Relaxed point defects in InAlP2 (P-4m2)

Each is one defect in a periodic cell, named by the atoms that it adds and removes. Nearby atoms may have rearranged, and its site needn't be the most stable one. Unless it was free, the lattice is the bulk crystal's, which may come from another functional.

Au in place of one In atom (Al12AuIn11P24, charge +2), relaxed in HSE06:
48
Lattice="-4.0164 -8.0328 -5.6932 4.0164 -8.0328 5.6932 -8.0328 4.0164 5.6932" pbc="T T T"
P -4.024 -6.176 -4.095
Al -6.084 -6.053 -2.796
P -2.002 -12.046 -1.545
P -6.035 -8.027 -1.506
P -2.013 -8.033 -1.479
P -6.1 -4.03 -1.528
P -2.061 -4.025 -1.537
Au -0.003 -16.052 0.008
In -4.005 -12.04 0.003
In -4.034 -8.039 0.049
In -8.161 -4.02 0.022
In -4.067 -4.023 0.032
P -8.049 -6.024 1.544
P 0.038 -5.979 1.548
P -8.058 -2.003 1.527
P -4.025 -1.998 1.542
P -4.007 -10.064 1.578
P 0.012 -10.093 1.562
P -4.008 -6.026 1.571
P -0.001 -1.847 1.588
Al -6.058 -10.011 2.799
Al -6.026 -6.018 2.841
Al -1.979 -6.004 2.84
Al -6.047 -2.013 2.831
Al -2 -10.061 2.865
Al -9.997 -5.978 2.894
Al -10.003 -2.047 2.898
Al -2.056 -1.964 2.885
P -6.215 -12.068 4.079
P -6 -8.042 4.128
P -1.907 -8.029 4.121
P 2.186 -8.042 4.09
P -6.032 -4.013 4.125
P -1.967 -3.999 4.122
P -6.054 0.001 4.123
In -3.96 -8.057 5.644
In -4.007 -4.009 5.634
In -7.999 -8.119 5.663
In 0.116 -8.033 5.707
In -8.004 -4.022 5.698
In -4.056 0.024 5.678
In -8.047 0.091 5.663
P -4.019 -6.035 7.154
P -0.004 -6.017 7.234
P -4.004 -2.003 7.175
Al -5.97 -6.092 8.489
Al -2.063 -6.073 8.47
Al -5.955 -1.957 8.492

Au in place of one In atom (Al12AuIn11P24, charge +1, atomic moments summing to 0.5 μB), loosely relaxed in HSE06:
48
Lattice="-4.0164 -8.0328 -5.6932 4.0164 -8.0328 5.6932 -8.0328 4.0164 5.6932" pbc="T T T"
P -3.982 -6.183 -4.113
Al -1.991 -9.995 -2.818
Al -6.05 -6.066 -2.83
P -2.005 -12.055 -1.561
P -6.064 -4.039 -1.553
P -6.043 -8.028 -1.506
P -2.004 -8.024 -1.498
P -2.043 -4.018 -1.542
In -4 -12.047 0
In -4.026 -8.025 0.028
In -8.126 -4.001 -0.016
In -4.055 -4.011 0.017
In -0.018 -3.908 -0.011
P 0.012 -10.102 1.532
P -3.995 -10.048 1.549
P -8.052 -5.995 1.542
P -8.038 -1.994 1.526
P -4.016 -6.015 1.561
P 0.026 -5.976 1.551
P -4.035 -1.995 1.55
P -0.047 -1.845 1.61
Al -1.993 -10.063 2.846
Al -6.025 -10.007 2.799
Al -6.034 -6.001 2.842
Al -1.993 -6.019 2.845
Al -6.047 -1.985 2.843
Al -9.995 -2.031 2.88
Al -2.068 -1.985 2.895
P -6.154 -12.004 4.105
P 2.136 -8.068 4.122
P -6.005 -8.025 4.123
P -1.934 -8.042 4.124
P -6.031 -3.995 4.134
P -1.985 -4.017 4.138
P -6.054 0.037 4.136
In -8.006 -8.135 5.658
In -3.973 -8.035 5.653
In 0.092 -8.037 5.69
In -8.011 -4.018 5.705
In -4.013 -4.005 5.663
In -4.057 0.036 5.693
Au -8.016 3.993 5.699
P -4.016 -6.025 7.187
P 0.001 -6.023 7.231
P -4.004 -1.992 7.197
Al -5.995 -6.064 8.502
Al -2.042 -6.008 8.505
Al -5.97 -2.002 8.517

Au in place of one In atom (Al12AuIn11P24, atomic moments summing to 1.1 μB), relaxed in HSE06:
48
Lattice="-4.0164 -8.0328 -5.6932 4.0164 -8.0328 5.6932 -8.0328 4.0164 5.6932" pbc="T T T"
Au -4.014 -8.028 -5.69
Al -2.008 -10.026 -2.828
Al -6.029 -6.032 -2.832
Al -2.011 -6.032 -2.828
P -1.993 -12.059 -1.552
P -6.034 -8.026 -1.528
P -2.004 -8.03 -1.523
P -6.071 -4.022 -1.531
P -2.023 -4.009 -1.541
In -3.997 -12.052 0
In -4.02 -8.035 0.015
In 0.009 -8.034 0.012
In -8.138 -4.015 -0.014
In -4.038 -4.009 0.008
In -0.009 -3.928 0.009
P 0.007 -10.079 1.541
P -8.049 -6.015 1.544
P 0.015 -5.991 1.54
P -8.054 -2.007 1.535
P -0.001 -14.164 1.571
P -4.006 -10.049 1.556
P -4.017 -6.022 1.555
P -4.014 -1.997 1.55
P 0 -1.894 1.57
Al -6.041 -10.051 2.823
Al -6.034 -6.025 2.843
Al -1.993 -6.022 2.843
Al -6.04 -2.003 2.832
Al -1.996 -10.054 2.853
Al -2.008 -1.99 2.862
P -6.152 -12.059 4.107
P -6.021 -8.047 4.128
P -1.95 -8.036 4.138
P 2.132 -8.039 4.114
P -6.033 -4.012 4.133
P -1.989 -4.015 4.138
P -6.051 0.007 4.131
In -8.015 -8.12 5.696
In -3.991 -8.047 5.66
In 0.102 -8.036 5.678
In -4.012 -4.018 5.668
In -4.043 0.016 5.683
P -4.018 -6.038 7.198
P 0.008 -6.031 7.234
P -4.015 -2.003 7.203
Al -6.002 -6.036 8.522
Al -2.027 -6.03 8.507
Al -5.996 -2.008 8.523

Au in place of one In atom (Al12AuIn11P24, charge -1, atomic moments summing to 0.6 μB), relaxed in HSE06:
48
Lattice="-4.0164 -8.0328 -5.6932 4.0164 -8.0328 5.6932 -8.0328 4.0164 5.6932" pbc="T T T"
Al -5.998 -6.048 -2.865
Al -2.028 -10.028 -2.847
P -2 -12.071 -1.57
P -6.019 -4.032 -1.558
P -2.002 -4.002 -1.554
P -6.043 -8.033 -1.532
P -1.995 -8.027 -1.537
In -8.088 -4 -0.057
In -4.015 -8.029 -0.006
In 0.004 -8.034 0.016
In -4.014 -4.006 -0.003
In -0.009 -3.909 0.021
P 0 -10.092 1.514
P -4.006 -10.042 1.526
P -8.049 -5.993 1.537
P -4.025 -6.021 1.548
P 0.002 -5.987 1.536
P -8.033 -2.008 1.537
P -4.024 -1.993 1.546
P 0.032 -14.19 1.552
P -0.027 -1.883 1.579
Al -6.01 -10.071 2.842
Al -2 -10.06 2.832
Al 1.998 -10.016 2.846
Al -6.043 -6.02 2.845
Al -2.006 -6.035 2.845
Al -10.037 -2.007 2.849
Al -6.034 -1.985 2.844
Al 2.011 -6.078 2.861
Al -2.016 -2.006 2.858
P -6.027 -8.041 4.127
P -2.002 -8.049 4.134
P -6.031 -4.004 4.14
P -2.006 -4.028 4.148
P -6.04 0.032 4.143
P -6.091 -12.023 4.15
P 2.079 -8.061 4.155
In 0.064 -8.038 5.644
In -8.028 -8.145 5.692
In -4.013 -8.028 5.682
In -4.017 -4.017 5.696
In 0.022 -4.035 5.689
In -4.038 0.012 5.707
Au -8.024 3.992 5.688
P -4.017 -6.025 7.235
P 0.012 -6.047 7.228
P -4.016 -2.007 7.237
Al -2.001 -5.97 8.545

Au in place of one In atom (Al12AuIn11P24, charge -2), relaxed in HSE06:
48
Lattice="-4.0164 -8.0328 -5.6932 4.0164 -8.0328 5.6932 -8.0328 4.0164 5.6932" pbc="T T T"
Al -2.07 -10.06 -2.873
Al -5.979 -6.008 -2.887
Al -2.07 -6.002 -2.878
P -1.996 -12.07 -1.562
P -6.038 -8.028 -1.569
P -2.012 -8.029 -1.578
P -1.993 -3.997 -1.558
P -6.042 -4.009 -1.548
In -8.118 -4.009 -0.061
In -0.015 -12.128 0.038
In -4.019 -8.032 -0.03
In -0.026 -8.032 -0.004
In -4.013 -3.997 -0.023
In -0.013 -3.932 0.041
P -0.005 -14.138 1.517
P -0.011 -10.052 1.523
P -4.026 -10.037 1.522
P -8.063 -6.011 1.531
P -4.034 -6.02 1.532
P -0.02 -6.01 1.522
P -8.058 -2.017 1.538
P -4.019 -1.993 1.539
P -0.007 -1.923 1.524
Al -2.013 -10.044 2.829
Al -6.055 -6.035 2.831
Al -2.017 -6.036 2.837
Al -6.039 -1.996 2.828
Al -1.967 -2.014 2.812
Al -6.033 -10.097 2.856
Al 1.985 -9.991 2.866
Al 1.978 -6.078 2.863
P -6.113 -12.059 4.143
P -6.055 -8.048 4.126
P -2.023 -8.04 4.143
P -6.042 -4.017 4.13
P -2.024 -4.025 4.139
P -6.049 0.01 4.134
P 2.085 -8.033 4.152
In 0.072 -8.032 5.629
In -4.042 -8.036 5.685
In -4.027 -4.025 5.696
In 0.011 -4.035 5.678
In -4.029 0 5.68
P -4.031 -6.032 7.24
P 0.008 -6.048 7.223
P -4.036 -2.009 7.234
Al -1.999 -5.983 8.542
Au -4.015 -4.018 11.368
